Relaxed crystal structures

BaPdGe3 (I4mm), relaxed in r2SCAN+rVV10:
{"group": "I4mm", "cell": {"a": 4.553, "c": 10.364}, "sites": [["Ba", "2a", 0, 0, 0], ["Pd", "2a", 0, 0, 0.3539], ["Ge", "2a", 0, 0, 0.6037], ["Ge", "4b", 0, 0.5, 0.2468]]}

BaPtGe3 (I4mm), relaxed in r2SCAN+rVV10:
{"group": "I4mm", "cell": {"a": 4.567, "c": 10.243}, "sites": [["Ba", "2a", 0, 0, 0], ["Pt", "2a", 0, 0, 0.3514], ["Ge", "2a", 0, 0, 0.5996], ["Ge", "4b", 0, 0.5, 0.2454]]}

BaIrGe3 (I4mm), relaxed in r2SCAN+rVV10:
{"group": "I4mm", "cell": {"a": 4.544, "c": 10.192}, "sites": [["Ba", "2a", 0, 0, 0], ["Ir", "2a", 0, 0, 0.3487], ["Ge", "2a", 0, 0, 0.589], ["Ge", "4b", 0, 0.5, 0.2472]]}

KPtGe3 (I4mm), relaxed in r2SCAN+rVV10:
{"group": "I4mm", "cell": {"a": 4.495, "c": 10.193}, "sites": [["K", "2a", 0, 0, 0], ["Pt", "2a", 0, 0, 0.3582], ["Ge", "2a", 0, 0, 0.6025], ["Ge", "4b", 0, 0.5, 0.2489]]}

KPtGe2As (I4mm), relaxed in r2SCAN+rVV10:
{"group": "I4mm", "cell": {"a": 4.496, "c": 10.227}, "sites": [["K", "2a", 0, 0, 0], ["Pt", "2a", 0, 0, 0.351], ["As", "2a", 0, 0, 0.5972], ["Ge", "4b", 0, 0.5, 0.2455]]}

CsPtGe3 (I4mm), relaxed in r2SCAN+rVV10:
{"group": "I4mm", "cell": {"a": 4.6, "c": 10.676}, "sites": [["Cs", "2a", 0, 0, 0], ["Pt", "2a", 0, 0, 0.3539], ["Ge", "2a", 0, 0, 0.6124], ["Ge", "4b", 0, 0.5, 0.2509]]}

CsPdPtGe2 (I4mm), relaxed in r2SCAN+rVV10:
{"group": "I4mm", "cell": {"a": 4.449, "c": 13.082}, "sites": [["Cs", "2a", 0, 0, 0], ["Pt", "2a", 0, 0, 0.3323], ["Pd", "2a", 0, 0, 0.6682], ["Ge", "4b", 0, 0.5, 0.2512]]}

KPdPtGe2 (I4mm), relaxed in r2SCAN+rVV10:
{"group": "I4mm", "cell": {"a": 4.437, "c": 10.322}, "sites": [["K", "2a", 0, 0, 0], ["Pt", "2a", 0, 0, 0.362], ["Pd", "2a", 0, 0, 0.635], ["Ge", "4b", 0, 0.5, 0.2506]]}

BaAuGe3 (I4mm), relaxed in r2SCAN+rVV10:
{"group": "I4mm", "cell": {"a": 4.672, "c": 10.255}, "sites": [["Ba", "2a", 0, 0, 0], ["Au", "2a", 0, 0, 0.36], ["Ge", "2a", 0, 0, 0.6152], ["Ge", "4b", 0, 0.5, 0.2454]]}

CsPtGe2Sb (I4mm), relaxed in r2SCAN+rVV10:
{"group": "I4mm", "cell": {"a": 4.753, "c": 10.83}, "sites": [["Cs", "2a", 0, 0, 0], ["Pt", "2a", 0, 0, 0.3414], ["Sb", "2a", 0, 0, 0.6089], ["Ge", "4b", 0, 0.5, 0.2587]]}

RbPtGe2Sb (I4mm), relaxed in r2SCAN+rVV10:
{"group": "I4mm", "cell": {"a": 4.684, "c": 10.619}, "sites": [["Rb", "2a", 0, 0, 0], ["Pt", "2a", 0, 0, 0.3447], ["Sb", "2a", 0, 0, 0.6016], ["Ge", "4b", 0, 0.5, 0.2561]]}

SrPtGe3 (I4mm), relaxed in r2SCAN+rVV10:
{"group": "I4mm", "cell": {"a": 4.484, "c": 10.115}, "sites": [["Sr", "2a", 0, 0, 0], ["Pt", "2a", 0, 0, 0.3538], ["Ge", "2a", 0, 0, 0.5976], ["Ge", "4b", 0, 0.5, 0.2439]]}

LaIrGe3 (I4mm), relaxed in r2SCAN+rVV10:
{"group": "I4mm", "cell": {"a": 4.435, "c": 10.055}, "sites": [["La", "2a", 0, 0, 0], ["Ir", "2a", 0, 0, 0.3407], ["Ge", "2a", 0, 0, 0.5793], ["Ge", "4b", 0, 0.5, 0.2369]]}
